Relaxed point defects in AgCu2AsTe4 (I-42m)

Each is one defect in a periodic cell, named by the atoms that it adds and removes. Nearby atoms may have rearranged, and its site needn't be the most stable one. Unless it was free, the lattice is the bulk crystal's, which may come from another functional.

One Ag vacancy (Ag5As6Cu12Te24), relaxed in r2SCAN+rVV10:
47
Lattice="-9.196 3.0653 -5.8599 -3.0653 -9.196 5.8599 12.2614 24.5227 0" pbc="T T T"
Te 4.571 26.084 -4.45
Te -4.648 10.764 -4.259
Te -1.5 13.791 -4.196
Te 1.497 23.022 -4.203
Cu -9.143 0.066 -3.005
Cu -6.186 3.009 -3
Cu -3.055 6.128 -2.934
Cu -3.073 12.257 -2.929
Cu -0.043 15.38 -2.849
Cu 3.006 18.436 -2.846
Te -7.699 -1.535 -1.665
Te -4.557 1.588 -1.655
Te -1.566 4.548 -1.612
Te -4.552 7.706 -1.611
Te -1.541 10.689 -1.649
Te 1.576 13.819 -1.637
Te 4.542 16.814 -1.597
Te 1.496 19.893 -1.419
As -9.202 -3.053 -0.033
Ag -6.115 0.008 -0.024
As -3.076 3.081 0.016
Ag 0.005 6.151 -0.002
As -3.043 9.2 0.001
As 3.045 9.206 -0.004
Ag -0.003 12.269 0.005
As 3.07 15.307 0.026
Ag 6.124 18.374 0.039
As 9.212 21.448 -0.003
Te -1.512 1.511 1.413
Te -7.73 -4.544 1.621
Te -4.544 -1.572 1.604
Te 1.564 4.543 1.613
Te -1.576 7.707 1.642
Te 7.727 16.801 1.645
Te 1.538 10.682 1.654
Te 4.603 13.827 1.665
Cu -3.01 0.052 2.851
Cu -0.061 3.012 2.865
Cu 3.051 6.127 2.932
Cu 3.068 12.256 2.929
Cu 6.198 15.275 3.017
Cu 9.254 18.343 2.996
Te -1.488 -1.482 4.216
Te 1.479 1.483 4.219
Te 4.62 10.749 4.258
Te 7.707 13.824 4.45
Ag 3.055 3.051 5.854

One Te vacancy (Ag6As6Cu12Te23), relaxed in r2SCAN+rVV10:
47
Lattice="-9.196 3.0653 -5.8599 -3.0653 -9.196 5.8599 12.2614 24.5227 0" pbc="T T T"
Ag -2.735 15.666 -5.655
Te -4.671 10.9 -4.328
Te -1.498 13.718 -4.277
Te 1.545 23.109 -4.203
Te 4.644 26.051 -4.219
Cu -5.694 2.812 -3.293
Cu -0.022 15.316 -2.969
Cu 3.071 18.374 -2.98
Cu -2.932 6.235 -2.923
Cu -3.071 12.262 -2.918
Cu -9.174 0.074 -2.834
Te -1.49 4.61 -1.651
Te -4.468 7.823 -1.695
Te 1.606 19.974 -1.663
Te -7.677 -1.553 -1.596
Te -1.524 10.747 -1.605
Te 4.594 16.88 -1.641
Te -4.492 1.533 -1.548
Te 1.532 13.892 -1.537
As 3.318 9.493 -0.129
As -9.175 -3.059 -0.031
As -2.973 3.102 -0.026
Ag 0.083 6.162 -0.007
As -3.015 9.252 -0.003
As 3.096 15.398 -0.009
Ag 0.051 18.427 -0.024
Ag 6.141 18.44 0.008
As 9.246 21.496 0.004
Ag -6.15 0.011 0.065
Ag 0.014 12.258 0.091
Te -7.61 -4.432 1.63
Te -4.438 -1.481 1.62
Te -1.518 1.58 1.627
Te 1.685 4.621 1.615
Te -1.574 7.692 1.588
Te 1.64 10.62 1.57
Te 4.513 13.81 1.604
Te 7.712 16.827 1.611
Cu -0.25 3.483 2.594
Cu 3.12 6.256 2.912
Cu 3.034 12.228 2.942
Cu 6.131 15.293 2.894
Cu 9.233 18.41 2.882
Cu -2.971 0.048 3.022
Te 4.673 10.804 4.241
Te 7.662 13.777 4.245
Te -1.347 -1.338 4.384
